Relaxed surfaces of Zr3AlC2 (P63/mmc)

Miller indices refer to the conventional cell with roughly a = 3.3 Å, c = 19.9 Å. A slab's termination, or an adsorbate's site, needn't be the most stable one. Unless it was free, the lattice is the bulk crystal's, which may come from another functional.

A (0001) slab (2 Al, 4 C and 6 Zr atoms), relaxed in r2SCAN with the first 6 atoms held:
12
Lattice="3.3354 0 0 -1.6677 2.8885 0 0 0 32.5532" pbc="T T F"
Zr 1.668 0.963 6.289
C 0 1.926 7.416
Zr 0 0 8.862
C 1.668 0.963 10.264
Zr 0 1.926 11.449
Al 0 0 13.834
Zr 0 1.926 16.223
C 1.668 0.963 17.4
Zr 0 0 18.826
C 0 1.926 20.22
Zr 1.668 0.963 21.426
Al 0 0 23.717

A (0001) slab with H added as an adsorbate (8 Al, 16 C, 1 H and 24 Zr atoms), relaxed in r2SCAN with the first 24 atoms held:
49
Lattice="6.6707 0 0 -3.3354 5.777 0 0 0 32.5532" pbc="T T F"
Al 0 0 6.33
Al 3.335 0 6.33
Al -1.668 2.889 6.33
Al 1.668 2.889 6.33
Zr 1.668 0.963 8.624
Zr 5.003 0.963 8.624
Zr 0 3.851 8.624
Zr 3.335 3.851 8.624
C 0 1.926 9.82
C 3.335 1.926 9.82
C -1.668 4.814 9.82
C 1.668 4.814 9.82
Zr 0 0 11.235
Zr 3.335 0 11.235
Zr -1.668 2.889 11.235
Zr 1.668 2.889 11.235
C 1.668 0.963 12.649
C 5.003 0.963 12.649
C 0 3.851 12.649
C 3.335 3.851 12.649
Zr 0 1.926 13.834
Zr 3.335 1.926 13.834
Zr -1.668 4.814 13.834
Zr 1.668 4.814 13.834
Al 0 0 16.213
Al -1.604 2.926 16.208
Al 1.604 2.926 16.208
Al 0 5.703 16.208
Zr 0 1.928 18.592
Zr 3.335 1.926 18.576
Zr -1.666 4.813 18.592
Zr 1.666 4.813 18.592
C 1.67 0.964 19.768
C 5.001 0.964 19.768
C 3.335 3.849 19.768
C 0 3.851 19.781
Zr 0 0 21.177
Zr 3.335 0.011 21.182
Zr 1.677 2.883 21.182
Zr 4.994 2.883 21.182
C 0 1.929 22.618
C 3.335 1.926 22.606
C -1.665 4.812 22.618
C 1.665 4.812 22.618
Zr 0 3.851 23.746
Zr 1.659 0.958 23.761
Zr 5.012 0.958 23.761
Zr 3.335 3.861 23.761
H 0 0 24.772

A (0001) slab with H added as an adsorbate (8 Al, 16 C, 1 H and 24 Zr atoms), relaxed in r2SCAN with the first 24 atoms held:
49
Lattice="6.6707 0 0 -3.3354 5.777 0 0 0 32.5532" pbc="T T F"
Al 0 0 6.33
Al 3.335 0 6.33
Al -1.668 2.889 6.33
Al 1.668 2.889 6.33
Zr 1.668 0.963 8.624
Zr 5.003 0.963 8.624
Zr 0 3.851 8.624
Zr 3.335 3.851 8.624
C 0 1.926 9.82
C 3.335 1.926 9.82
C -1.668 4.814 9.82
C 1.668 4.814 9.82
Zr 0 0 11.235
Zr 3.335 0 11.235
Zr -1.668 2.889 11.235
Zr 1.668 2.889 11.235
C 1.668 0.963 12.649
C 5.003 0.963 12.649
C 0 3.851 12.649
C 3.335 3.851 12.649
Zr 0 1.926 13.834
Zr 3.335 1.926 13.834
Zr -1.668 4.814 13.834
Zr 1.668 4.814 13.834
Al 0 0.018 16.207
Al 3.335 0 16.209
Al -1.652 2.88 16.207
Al 1.652 2.88 16.207
Zr 0 1.926 18.584
Zr 3.335 1.923 18.585
Zr -1.665 4.816 18.585
Zr 1.665 4.816 18.585
C 1.67 0.962 19.772
C 5.001 0.962 19.772
C 0 3.854 19.772
C 3.335 3.851 19.755
Zr 0 0.001 21.171
Zr 3.335 0 21.192
Zr -1.667 2.888 21.171
Zr 1.667 2.888 21.171
C 0 1.926 22.505
C 3.335 1.919 22.642
C -1.662 4.817 22.642
C 1.662 4.817 22.642
Zr 3.335 3.851 23.742
Zr 1.609 0.997 23.766
Zr 5.062 0.997 23.766
Zr 0 3.784 23.766
H 0 1.926 24.981
